Relaxed crystal structures

MgZrIn2 (I4/mmm), relaxed in r2SCAN:
{"group": "I4/mmm", "cell": {"a": 4.285, "c": 19.192}, "sites": [["Mg", "4c", 0, 0.5, 0], ["Zr", "4e", 0, 0, 0.1233], ["In", "4d", 0, 0.5, 0.25], ["In", "4e", 0, 0, 0.3875]]}

ZrZnAl2 (I4/mmm), relaxed in r2SCAN:
{"group": "I4/mmm", "cell": {"a": 3.978, "c": 17.191}, "sites": [["Zn", "4c", 0, 0.5, 0], ["Zr", "4e", 0, 0, 0.1187], ["Al", "4d", 0, 0.5, 0.25], ["Al", "4e", 0, 0, 0.3779]]}

ScZrAl2 (P4/mmm), relaxed in r2SCAN:
{"group": "P4/mmm", "cell": {"a": 4.314, "c": 4.134}, "sites": [["Zr", "1a", 0, 0, 0], ["Sc", "1c", 0.5, 0.5, 0], ["Al", "2e", 0, 0.5, 0.5]]}

ScZrIn2 (P4/mmm), relaxed in r2SCAN:
{"group": "P4/mmm", "cell": {"a": 3.16, "c": 8.842}, "sites": [["Zr", "1a", 0, 0, 0], ["Sc", "1b", 0, 0, 0.5], ["In", "2h", 0.5, 0.5, 0.2505]]}

ScZrAl2 (Amm2), relaxed in r2SCAN:
{"group": "Amm2", "cell": {"a": 4.324, "b": 3.327, "c": 11.004}, "sites": [["Zr", "2a", 0, 0, 0.16], ["Al", "2a", 0, 0, 0.4291], ["Sc", "2b", 0.5, 0, 0.8377], ["Al", "2b", 0.5, 0, 0.5693]]}

ZrCdAl2 (P4/mmm), relaxed in r2SCAN:
{"group": "P4/mmm", "cell": {"a": 4.238, "c": 4.086}, "sites": [["Zr", "1a", 0, 0, 0], ["Cd", "1c", 0.5, 0.5, 0], ["Al", "2e", 0, 0.5, 0.5]]}

ZrTiAl2 (P4/mmm), relaxed in r2SCAN:
{"group": "P4/mmm", "cell": {"a": 2.939, "c": 8.174}, "sites": [["Zr", "1a", 0, 0, 0], ["Ti", "1b", 0, 0, 0.5], ["Al", "2h", 0.5, 0.5, 0.264]]}

ZrTiAl2 (P4/mmm), relaxed in r2SCAN:
{"group": "P4/mmm", "cell": {"a": 4.113, "c": 4.205}, "sites": [["Zr", "1a", 0, 0, 0], ["Ti", "1c", 0.5, 0.5, 0], ["Al", "2e", 0, 0.5, 0.5]]}

ZrZnAl2 (P42/mmc), relaxed in r2SCAN:
{"group": "P4_2/mmc", "cell": {"a": 4.049, "c": 8.15}, "sites": [["Zr", "2e", 0, 0, 0.25], ["Al", "2f", 0.5, 0.5, 0.25], ["Zn", "2c", 0, 0.5, 0], ["Al", "2d", 0, 0.5, 0.5]]}
